Relaxed structures: I4/mcm W5Si3(101) on P-31m Ta2N(10-10)

1 cell of W5Si3(101) on 2 of Ta2N(10-10), with [1-1-1] along [1-213]; the film is strained by +2.6% and −2.1% in the plane and +0.1% along its normal. The learned potential PET-MAD placed the film on the substrate, for up to three pairs of terminations. DFT then relaxed up to 6 Å on each side of the interface, with the rest of the substrate held and the rest of the film rigid, and the same atoms of each slab alone.

The interface (18 N, 18 Si, 36 Ta and 30 W atoms), relaxed in r2SCAN+rVV10:
102
Lattice="4.9232 5.2791 0 -4.9232 5.2791 0 0 0 40.32" pbc="T T F"
N 2.459 2.641 7.294
N 2.459 7.92 7.294
Ta -3.5 4.347 7.44
Ta 1.423 4.347 7.44
Ta -1.434 6.206 7.448
Ta 3.489 6.206 7.448
N 0 0.001 8.754
Ta 1.209 1.736 8.824
Ta -1.209 3.539 8.821
N 0 5.28 8.754
Ta 1.209 7.015 8.824
Ta -1.209 8.819 8.821
N -2.461 2.642 10.347
N 2.462 2.643 10.347
Ta -3.715 4.417 10.353
Ta 1.208 4.417 10.353
Ta -1.218 6.141 10.353
Ta 3.705 6.141 10.353
Ta 1.22 1.767 11.88
Ta -1.22 3.51 11.878
N -2.461 5.278 11.877
N 2.462 5.278 11.877
Ta 1.22 7.046 11.88
Ta -1.22 8.789 11.878
N 0 2.64 13.401
Ta -3.71 4.399 13.401
Ta 1.213 4.399 13.401
Ta -1.213 6.159 13.401
Ta 3.71 6.159 13.401
N 0 7.919 13.401
Ta 1.211 1.758 14.919
Ta -1.222 3.506 14.933
N -2.47 5.273 14.919
N 2.466 5.281 14.926
Ta 1.227 7.05 14.921
Ta -1.211 8.803 14.928
N 2.469 2.648 16.441
Ta 1.186 4.402 16.41
Ta -1.231 6.133 16.43
N -2.467 2.646 16.478
Ta -3.702 4.424 16.469
Ta 3.701 6.157 16.465
Ta 1.202 1.762 17.931
Ta 1.117 7.077 17.939
Ta -1.238 3.494 18.049
N -4.894 5.271 18.041
N -0.051 5.255 17.979
Ta -1.194 8.823 17.956
N 2.487 2.678 19.381
Ta 1.347 4.535 19.365
Ta -1.35 6.109 19.444
N 2.352 7.89 19.393
Ta 3.632 6.149 19.479
Ta -3.671 4.38 19.666
W 0.862 2.304 20.652
W 1.262 6.902 20.943
W -0.99 8.405 20.904
Si -1.367 2.483 21.775
Si -2.697 5.923 21.781
W -0.449 4.836 21.919
W 4.522 5.439 22.012
Si 2.028 4.522 22.12
W 1.482 8.936 22.683
W 0.962 2.408 23.366
Si 0.295 6.835 23.41
W -1.279 8.754 23.885
Si -1.241 3.531 24.036
W 2.844 6.435 23.965
W -1.968 5.963 24.212
Si -4.532 5.488 24.458
W 0.945 4.785 24.753
W 1.463 8.711 25.521
Si 2.023 2.69 25.852
W -0.458 2.196 26.11
Si -1.251 4.598 26.207
W 3.676 4.599 26.207
W -0.488 7.025 26.318
Si 2.025 6.557 26.566
W -3.442 5.768 26.981
W 0.943 4.528 27.625
Si 0.398 9.017 28.037
W -2.005 3.267 28.314
Si -1.249 5.697 28.383
W 3.665 5.703 28.391
W -2.008 8.118 28.506
Si 0.422 2.367 28.749
W 0.96 6.846 29.178
W -3.445 5.596 29.825
Si 2.018 4.788 30.209
W -0.471 4.362 30.423
W -1.188 1.529 30.593
Si -1.263 6.823 30.555
W -0.506 9.209 30.654
Si -2.924 3.436 30.993
W 1.474 2.641 31.432
W 0.908 6.607 31.901
W -1.841 5.348 32.427
Si -4.435 5.792 32.451
W 2.933 5.023 32.64
W -1.273 2.606 32.759
Si -1.195 7.867 32.859
Si 0.466 4.397 33.056

The strained slab of I4/mcm W5Si3(101) alone (18 Si and 30 W atoms), relaxed in r2SCAN+rVV10:
48
Lattice="4.9232 5.2791 0 -4.9232 5.2791 0 0 0 25.6" pbc="T T F"
W 0.869 2.536 6.699
W 1.178 6.683 7.13
Si -2.836 5.73 7.266
Si -1.494 2.528 7.353
W -1.27 7.684 7.503
W 4.441 5.447 7.746
Si 2.115 4.442 7.774
W -0.446 4.817 7.928
W 1.417 8.943 8.474
W 0.954 2.407 9.164
Si 0.332 6.874 9.499
W 2.855 6.397 9.734
W -1.342 8.789 9.785
Si -1.317 3.515 9.852
W -2.043 5.976 10.038
Si -4.584 5.487 10.224
W 0.911 4.752 10.628
W 1.395 8.741 11.337
Si 1.968 2.697 11.71
W -0.531 2.197 11.943
Si -1.307 4.624 12.053
W 3.62 4.625 12.053
W -0.544 7.051 12.164
Si 1.969 6.584 12.412
W -3.498 5.794 12.827
W 0.887 4.554 13.471
Si 0.342 9.043 13.883
W -2.062 3.294 14.16
Si -1.306 5.724 14.229
W 3.609 5.729 14.237
W -2.064 8.145 14.351
Si 0.366 2.393 14.595
W 0.904 6.872 15.023
W -3.501 5.622 15.671
Si 1.961 4.815 16.055
W -0.527 4.389 16.268
W -1.244 1.556 16.438
Si -1.319 6.85 16.401
W -0.562 9.236 16.5
Si -2.98 3.463 16.839
W 1.418 2.667 17.277
W 0.851 6.634 17.746
Si 0.432 0.54 18.297
W -1.897 5.374 18.272
W 2.877 5.049 18.486
W -1.329 2.633 18.605
Si -1.251 7.893 18.704
Si 0.41 4.423 18.901

The interface (18 N, 18 Si, 36 Ta and 30 W atoms), relaxed in r2SCAN+rVV10:
102
Lattice="4.9232 5.2791 0 -4.9232 5.2791 0 0 0 40.32" pbc="T T F"
N 2.459 2.641 7.329
N 2.459 7.92 7.329
Ta -3.5 4.347 7.475
Ta 1.423 4.347 7.475
Ta -1.434 6.206 7.483
Ta 3.489 6.206 7.483
N 0 0.001 8.788
N 0 5.28 8.788
Ta 1.209 1.736 8.858
Ta -1.209 3.539 8.855
Ta 1.209 7.015 8.858
Ta -1.209 8.819 8.855
N -2.461 2.642 10.381
N 2.462 2.643 10.381
Ta -3.715 4.417 10.387
Ta 1.208 4.417 10.387
Ta -1.218 6.141 10.387
Ta 3.705 6.141 10.387
Ta 1.22 1.767 11.915
Ta -1.22 3.51 11.913
N -2.461 5.278 11.911
N 2.462 5.278 11.911
Ta 1.22 7.046 11.915
Ta -1.22 8.789 11.913
N 0 2.64 13.436
Ta -3.71 4.399 13.436
Ta 1.213 4.399 13.436
Ta -1.213 6.159 13.436
Ta 3.71 6.159 13.436
N 0 7.919 13.436
Ta 1.216 1.757 14.963
Ta -1.225 3.512 14.958
N -2.471 5.273 14.96
N 2.467 5.27 14.953
Ta 1.227 7.041 14.952
Ta -1.202 8.794 14.967
Ta -1.192 6.151 16.44
Ta -3.703 4.394 16.504
Ta 1.245 4.415 16.498
Ta 3.724 6.134 16.47
N -2.461 7.908 16.491
N 2.463 7.905 16.489
Ta 1.192 1.718 17.986
Ta -1.157 3.48 17.97
N 0.026 5.261 18.027
Ta 1.2 7.06 18
Ta -1.221 8.775 18.029
N 0.029 10.494 18.057
Ta -1.424 6.096 19.348
N -2.441 2.646 19.402
Ta 3.567 6.1 19.4
N 2.407 2.621 19.549
Ta 1.331 4.461 19.56
Ta -3.634 4.333 19.662
W 0.824 1.985 20.853
Si -1.52 3.019 21.134
W -1.314 8.343 21.24
Si 0.301 6.393 21.271
W -2.07 5.38 21.93
W 2.721 5.916 21.891
Si -4.685 5.088 22.003
W 0.748 4.116 22.462
W 1.36 8.19 22.867
Si -2.957 7.376 23.307
W 3.56 4.018 23.715
W -0.524 1.682 23.766
Si -1.379 3.998 23.832
W -0.603 6.512 23.933
Si 1.902 6.076 24.255
W -3.583 5.264 24.543
W 0.836 3.999 25.304
Si 0.307 8.461 25.577
W -2.143 2.733 25.914
W 3.576 5.114 25.977
Si -1.376 5.156 25.985
W -2.134 7.587 26.092
Si 0.286 1.82 26.353
W 0.83 6.309 26.768
W -3.555 5.069 27.412
Si 1.913 4.279 27.824
W -0.604 3.812 28.075
Si -1.359 6.247 28.162
W 3.551 6.25 28.195
W -0.602 8.673 28.299
Si 1.906 8.213 28.578
W 1.353 2.117 28.945
W 0.84 6.161 29.576
Si -4.629 5.341 29.98
W -2.108 4.89 30.202
Si -1.355 7.361 30.328
W -1.382 2.055 30.436
W 2.809 4.472 30.491
Si 0.318 3.967 30.601
W 0.826 8.483 31.208
W 1.433 1.914 31.745
W -0.568 5.929 32.189
W 4.279 5.492 32.447
Si 1.947 6.566 32.427
W -1.09 3.229 32.642
Si -2.986 4.935 32.765
Si -1.293 8.325 32.769
W 1.332 4.175 32.995

The strained slab of I4/mcm W5Si3(101) alone (18 Si and 30 W atoms), relaxed in r2SCAN+rVV10:
48
Lattice="4.9232 5.2791 0 -4.9232 5.2791 0 0 0 25.6" pbc="T T F"
W 0.891 1.831 6.902
Si -1.392 2.943 7.07
Si 0.314 6.383 7.069
W -1.575 8.116 7.179
W 2.893 5.747 7.431
Si 0.324 10.013 7.414
W -2.046 5.348 7.665
W 0.794 4.093 8.089
W 1.419 8.123 8.715
Si -2.948 7.328 9.211
W -0.511 1.55 9.383
W 3.645 3.965 9.404
Si -1.329 3.923 9.54
W -0.554 6.414 9.668
Si 1.964 5.931 9.877
W -3.574 5.172 10.294
W 0.882 3.909 10.959
Si 0.323 8.371 11.304
W -2.131 2.629 11.601
W 3.594 5.041 11.682
Si -1.346 5.056 11.698
W -2.095 7.503 11.823
Si 0.317 1.731 12.064
W 0.86 6.221 12.479
W -3.525 4.981 13.123
Si 1.944 4.191 13.535
W -0.574 3.724 13.785
Si -1.329 6.158 13.873
W 3.581 6.161 13.906
W -0.572 8.585 14.01
Si 1.936 8.124 14.289
W 1.383 2.028 14.656
W 0.87 6.073 15.286
Si -4.599 5.252 15.691
W -2.078 4.801 15.913
Si -1.325 7.273 16.039
W -1.352 1.967 16.147
W 2.839 4.383 16.202
Si 0.348 3.879 16.311
W 0.856 8.395 16.919
W 1.463 1.825 17.456
W -0.538 5.841 17.899
Si 1.977 6.478 18.137
W 4.309 5.404 18.158
W -1.06 3.14 18.353
Si -2.956 4.847 18.476
Si -1.263 8.237 18.48
W 1.362 4.087 18.706

The interface (18 N, 18 Si, 36 Ta and 30 W atoms), relaxed in r2SCAN+rVV10:
102
Lattice="4.9232 5.2791 0 -4.9232 5.2791 0 0 0 40.32" pbc="T T F"
N 2.459 2.641 7.176
N 2.459 7.92 7.176
Ta -3.5 4.347 7.322
Ta 1.423 4.347 7.322
Ta -1.434 6.206 7.33
Ta 3.489 6.206 7.33
N 0 0.001 8.635
N 0 5.28 8.635
Ta 1.209 1.736 8.706
Ta -1.209 3.539 8.703
Ta 1.209 7.015 8.706
Ta -1.209 8.819 8.703
N -2.461 2.642 10.229
N 2.462 2.643 10.229
Ta -3.715 4.417 10.235
Ta 1.208 4.417 10.235
Ta -1.218 6.141 10.235
Ta 3.705 6.141 10.235
Ta 1.22 1.767 11.762
Ta -1.22 3.51 11.76
N -2.461 5.278 11.758
N 2.462 5.278 11.758
Ta 1.22 7.046 11.762
Ta -1.22 8.789 11.76
N 0 2.64 13.283
Ta -3.71 4.399 13.283
Ta 1.213 4.399 13.283
Ta -1.213 6.159 13.283
Ta 3.71 6.159 13.283
N 0 7.919 13.283
Ta 1.212 1.76 14.811
Ta -1.202 3.514 14.836
N -2.478 5.267 14.79
N 2.453 5.272 14.806
Ta 1.223 7.04 14.796
Ta -1.221 8.8 14.805
N -2.437 2.656 16.344
N 2.43 2.659 16.333
Ta 1.188 4.412 16.341
Ta -1.24 6.152 16.283
Ta 3.719 6.166 16.293
Ta -3.676 4.413 16.378
Ta 1.173 1.763 17.849
Ta 1.204 7.004 17.783
Ta -1.187 8.825 17.807
N -4.847 5.26 17.898
N 0.039 5.271 17.895
Ta -1.219 3.529 17.986
N 2.417 2.685 19.23
Ta 3.612 6.137 19.214
Ta -1.304 6.298 19.157
N 2.34 7.794 19.311
Ta -3.791 4.134 19.586
Ta 1.316 4.446 19.587
Si -0.136 2.733 20.828
W -1.662 4.643 21.173
Si 3.329 4.644 21.241
W -2.58 7.608 21.299
W 2.376 7.156 21.413
Si -0.108 6.78 21.505
W 0.436 0.638 22.056
W 0.958 4.689 22.67
Si -3.456 3.825 22.901
W -1.782 5.782 23.398
Si 3.153 5.799 23.441
W -1.052 8.67 23.391
W -1.041 2.962 23.57
Si 1.45 2.491 23.815
W 0.917 7 24.166
W 0.408 0.463 24.928
Si -0.142 4.956 25.25
W 2.335 4.492 25.527
W -1.793 6.896 25.614
Si 3.112 6.905 25.623
W -2.564 4.053 25.71
Si -0.159 8.861 25.994
W 0.384 2.797 26.399
W 0.922 6.836 27.043
Si -3.456 6.046 27.455
W 3.873 5.579 27.706
Si -1.811 2.727 27.817
W -1.805 8.006 27.819
W -1.05 5.151 27.929
Si 1.475 4.675 28.154
W 0.908 9.168 28.564
W 0.399 2.635 29.198
Si -0.152 7.124 29.619
W 2.369 6.661 29.842
Si -1.805 3.831 29.985
W 3.096 3.832 30.061
W -2.531 6.234 30.155
Si -0.15 0.483 30.299
W 0.439 4.949 30.727
W 0.907 8.971 31.35
W -0.931 2.489 31.893
Si 1.633 2.89 31.994
W -0.941 7.124 32.159
W 3.151 4.994 32.298
Si -1.953 4.794 32.461
W -4.213 5.927 32.704
Si 1.615 6.96 32.681
W 0.43 4.82 33.173

The strained slab of I4/mcm W5Si3(101) alone (18 Si and 30 W atoms), relaxed in r2SCAN+rVV10:
48
Lattice="4.9232 5.2791 0 -4.9232 5.2791 0 0 0 25.6" pbc="T T F"
Si -0.118 2.909 6.686
W -2.001 4.584 6.921
Si 3.133 4.641 6.859
W -2.592 7.528 7.125
Si -0.113 6.779 7.219
W 2.482 7.193 7.309
W 0.281 0.653 7.824
W 0.884 4.653 8.392
Si -3.553 3.855 8.685
W -1.789 5.758 9.075
W -1.089 8.65 9.1
Si 3.062 5.728 9.182
W -1.1 2.93 9.315
Si 1.405 2.464 9.556
W 0.866 7.004 9.868
W 0.343 0.439 10.636
Si -0.191 4.932 10.997
W 2.262 4.452 11.256
W -1.858 6.849 11.337
W -2.626 4.031 11.438
Si 3.043 6.872 11.356
Si -0.222 8.821 11.709
W 0.323 2.75 12.128
W 0.861 6.789 12.772
Si -3.516 5.999 13.184
W 3.812 5.532 13.435
Si -1.871 2.68 13.546
W -1.865 7.959 13.547
W -1.111 5.104 13.658
Si 1.415 4.628 13.883
W 0.847 9.121 14.292
W 0.338 2.589 14.927
Si -0.212 7.077 15.348
W 2.308 6.614 15.571
Si -1.865 3.784 15.714
W 3.035 3.785 15.789
W -2.592 6.187 15.884
Si -0.211 0.436 16.027
W 0.379 4.902 16.456
W 0.846 8.924 17.078
W -0.991 2.442 17.621
Si 1.573 2.843 17.723
W -1.001 7.077 17.888
W 3.091 4.947 18.027
Si -2.014 4.747 18.189
W -4.273 5.881 18.432
Si 1.554 6.913 18.41
W 0.369 4.774 18.901
